Relaxed structures: I41/amd Sn(110) on P-3m1 MgI2(0001)

9 cells of Sn(110) on 8 of MgI2(0001), with [1-10] along [11-20]; the film is strained by +0.7% and +0.4% in the plane and −0.3% along its normal. The learned potential PET-MAD placed the film on the substrate, for up to three pairs of terminations. DFT then relaxed up to 6 Å on each side of the interface, with the rest of the substrate held and the rest of the film rigid, and the same atoms of each slab alone.

The interface (I48Mg24Sn54), relaxed in r2SCAN+rVV10:
126
Lattice="-8.3107 0 0 4.1553 -14.3945 0 0 0 44.8" pbc="T T F"
I -2.081 -13.199 6.961
I 2.075 -13.199 6.961
I -4.158 -9.6 6.961
I -0.003 -9.6 6.961
I -6.236 -6.002 6.961
I -2.08 -6.002 6.961
I -4.158 -2.403 6.961
I -0.003 -2.403 6.961
Mg -2.083 -10.801 8.615
Mg 2.073 -10.801 8.615
Mg -4.16 -7.203 8.615
Mg -0.005 -7.203 8.615
Mg -6.238 -3.604 8.615
Mg -2.083 -3.604 8.615
Mg -4.16 -0.006 8.615
Mg -0.005 -0.006 8.615
I -4.16 -12 10.276
I -0.005 -12 10.276
I -2.083 -8.401 10.276
I 2.073 -8.401 10.276
I -4.16 -4.803 10.276
I -0.005 -4.803 10.276
I -6.238 -1.204 10.276
I -2.082 -1.204 10.276
I -2.078 -13.195 13.796
I 2.078 -13.195 13.796
I -4.155 -9.596 13.796
I 0 -9.596 13.796
I -6.233 -5.998 13.796
I -2.078 -5.998 13.796
I -4.155 -2.399 13.796
I 0 -2.399 13.796
Mg -2.078 -10.796 15.462
Mg 2.078 -10.796 15.462
Mg -4.155 -7.197 15.462
Mg 0 -7.197 15.462
Mg -6.233 -3.599 15.462
Mg -2.078 -3.599 15.462
Mg -4.155 0 15.462
Mg 0 0 15.462
I -4.155 -11.995 17.127
I 0 -11.995 17.127
I -2.078 -8.397 17.127
I 2.078 -8.397 17.127
I -4.155 -4.798 17.127
I 0 -4.798 17.127
I -6.233 -1.2 17.127
I -2.078 -1.2 17.127
I -2.075 -13.21 20.611
I 2.087 -13.209 20.608
I -4.149 -9.597 20.605
I 0.006 -9.598 20.603
I -6.229 -6.013 20.611
I -2.071 -6.012 20.611
I -4.148 -2.402 20.602
I 0.007 -2.401 20.607
Mg -2.07 -10.796 22.262
Mg 2.082 -10.797 22.26
Mg -4.149 -7.211 22.282
Mg 0.006 -7.214 22.283
Mg -6.225 -3.6 22.262
Mg -2.073 -3.599 22.263
Mg -8.305 -0.014 22.286
Mg -4.147 -0.016 22.275
I -4.149 -11.992 23.916
I 0.006 -12.007 23.912
I -4.149 -4.803 23.916
I 0.007 -4.802 23.916
I -2.071 -8.405 23.965
I 2.085 -8.407 23.964
I -6.222 -1.206 23.96
I -2.073 -1.21 23.965
Sn 0.039 -14.3 27.633
Sn -4.107 -9.532 27.63
Sn -4.121 -3.102 27.634
Sn -4.112 -12.76 27.727
Sn 0.035 -11.098 27.7
Sn 0.049 -7.907 27.652
Sn -4.12 -6.342 27.66
Sn 0.055 -1.537 27.655
Sn 0.045 -4.739 27.758
Sn -2.247 -1.568 29.545
Sn 1.893 -12.774 29.595
Sn -2.253 -11.165 29.594
Sn 1.94 -9.56 29.569
Sn -2.239 -7.984 29.555
Sn -6.365 -6.393 29.608
Sn -2.292 -4.768 29.582
Sn -6.361 -3.165 29.594
Sn -6.361 0 29.585
Sn 3.984 -14.11 31.816
Sn -0.184 -12.499 31.82
Sn -4.338 -10.901 31.817
Sn -0.171 -9.305 31.817
Sn -4.329 -7.713 31.818
Sn -0.174 -6.107 31.817
Sn -4.345 -4.501 31.82
Sn -0.173 -2.907 31.815
Sn -4.329 -1.311 31.817
Sn -2.422 -12.822 33.827
Sn 1.734 -11.223 33.827
Sn -2.421 -9.623 33.827
Sn 1.734 -8.024 33.827
Sn -2.422 -6.425 33.827
Sn -6.577 -4.825 33.827
Sn -2.422 -3.226 33.827
Sn -6.577 -1.626 33.827
Sn -2.421 -0.027 33.827
Sn -0.343 -13.631 35.946
Sn -4.498 -12.032 35.946
Sn -0.343 -10.433 35.946
Sn -4.498 -8.833 35.946
Sn -0.343 -7.234 35.946
Sn -4.498 -5.634 35.946
Sn -0.343 -4.035 35.946
Sn -4.498 -2.436 35.946
Sn -0.343 -0.836 35.946
Sn 1.734 -12.825 37.919
Sn -2.421 -11.225 37.919
Sn 1.734 -9.626 37.919
Sn -2.421 -8.027 37.919
Sn 1.734 -6.427 37.919
Sn -2.421 -4.828 37.919
Sn -6.576 -3.228 37.919
Sn -2.421 -1.629 37.919
Sn -6.576 -0.029 37.919

The strained slab of I41/amd Sn(110) alone (Sn54), relaxed in r2SCAN+rVV10:
54
Lattice="-8.3107 0 0 4.1553 -14.3945 0 0 0 24" pbc="T T F"
Sn 0.062 -14.311 6.843
Sn -4.093 -12.712 6.844
Sn 0.062 -11.113 6.844
Sn -4.093 -9.513 6.843
Sn 0.062 -7.914 6.843
Sn -4.093 -6.314 6.843
Sn 0.062 -4.715 6.845
Sn -4.093 -3.116 6.843
Sn 0.063 -1.516 6.843
Sn -2.22 -14.372 8.754
Sn 1.934 -12.773 8.753
Sn -2.22 -11.173 8.754
Sn 1.935 -9.574 8.753
Sn -2.221 -7.974 8.753
Sn -6.375 -6.375 8.754
Sn -2.221 -4.776 8.753
Sn -6.375 -3.176 8.754
Sn -2.22 -1.577 8.753
Sn 3.998 -14.091 10.992
Sn -0.158 -12.491 10.992
Sn -4.313 -10.892 10.992
Sn -0.158 -9.292 10.991
Sn -4.313 -7.693 10.992
Sn -0.158 -6.094 10.992
Sn -4.313 -4.494 10.992
Sn -0.158 -2.895 10.991
Sn -4.313 -1.296 10.991
Sn -2.401 -12.826 13.002
Sn 1.754 -11.227 13.002
Sn -2.401 -9.628 13.002
Sn 1.754 -8.028 13.002
Sn -2.401 -6.429 13.002
Sn -6.557 -4.829 13.002
Sn -2.401 -3.23 13.002
Sn -6.557 -1.631 13.002
Sn -2.401 -0.031 13.002
Sn -0.322 -13.635 15.121
Sn -4.478 -12.036 15.121
Sn -0.322 -10.437 15.121
Sn -4.478 -8.837 15.121
Sn -0.322 -7.238 15.121
Sn -4.478 -5.638 15.121
Sn -0.322 -4.039 15.121
Sn -4.478 -2.44 15.121
Sn -0.322 -0.84 15.121
Sn 1.755 -12.829 17.093
Sn -2.4 -11.229 17.093
Sn 1.755 -9.63 17.093
Sn -2.401 -8.031 17.093
Sn 1.755 -6.431 17.093
Sn -2.401 -4.832 17.093
Sn -6.556 -3.232 17.093
Sn -2.401 -1.633 17.093
Sn -6.556 -0.034 17.093
